Relaxed structures: V6PtSi

In V6PtSi, every Pt atom was replaced by Rh or Pd. Each began in the structure of V6PtSi, and the atoms and the lattice relaxed within its symmetry.

V6PtSi (Pm-3), relaxed in r2SCAN (VASP):
{"group": "Pm-3", "cell": {"a": 4.739}, "sites": [["Pt", "1a", 0, 0, 0], ["Si", "1b", 0.5, 0.5, 0.5], ["V", "6f", 0, 0.5, 0.2531]]}

V6PtSi (Pm-3), relaxed in PBEsol (VASP):
{"group": "Pm-3", "cell": {"a": 4.708}, "sites": [["Pt", "1a", 0, 0, 0], ["Si", "1b", 0.5, 0.5, 0.5], ["V", "6f", 0, 0.5, 0.254]]}

V6PtSi (Pm-3), relaxed in LDA (Quantum ESPRESSO):
{"group": "Pm-3", "cell": {"a": 4.665}, "sites": [["Pt", "1a", 0, 0, 0], ["Si", "1b", 0.5, 0.5, 0.5], ["V", "6f", 0, 0.5, 0.2547]]}

V6PtSi (Pm-3), relaxed in MS-B86bl (VASP):
{"group": "Pm-3", "cell": {"a": 4.736}, "sites": [["Pt", "1a", 0, 0, 0], ["Si", "1b", 0.5, 0.5, 0.5], ["V", "6f", 0, 0.5, 0.2517]]}

V6RhSi (Pm-3), relaxed in MS-B86bl (VASP):
{"group": "Pm-3", "cell": {"a": 4.719}, "sites": [["Rh", "1a", 0, 0, 0], ["Si", "1b", 0.5, 0.5, 0.5], ["V", "6f", 0, 0.5, 0.2503]]}

V6PdSi (Pm-3), relaxed in r2SCAN (VASP):
{"group": "Pm-3", "cell": {"a": 4.736}, "sites": [["Pd", "1a", 0, 0, 0], ["Si", "1b", 0.5, 0.5, 0.5], ["V", "6f", 0, 0.5, 0.2546]]}

V6PdSi (Pm-3), relaxed in PBEsol (VASP):
{"group": "Pm-3", "cell": {"a": 4.703}, "sites": [["Pd", "1a", 0, 0, 0], ["Si", "1b", 0.5, 0.5, 0.5], ["V", "6f", 0, 0.5, 0.2552]]}

V6PdSi (Pm-3), relaxed in LDA (Quantum ESPRESSO):
{"group": "Pm-3", "cell": {"a": 4.659}, "sites": [["Pd", "1a", 0, 0, 0], ["Si", "1b", 0.5, 0.5, 0.5], ["V", "6f", 0, 0.5, 0.256]]}

V6PdSi (Pm-3), relaxed in MS-B86bl (VASP):
{"group": "Pm-3", "cell": {"a": 4.737}, "sites": [["Pd", "1a", 0, 0, 0], ["Si", "1b", 0.5, 0.5, 0.5], ["V", "6f", 0, 0.5, 0.2533]]}
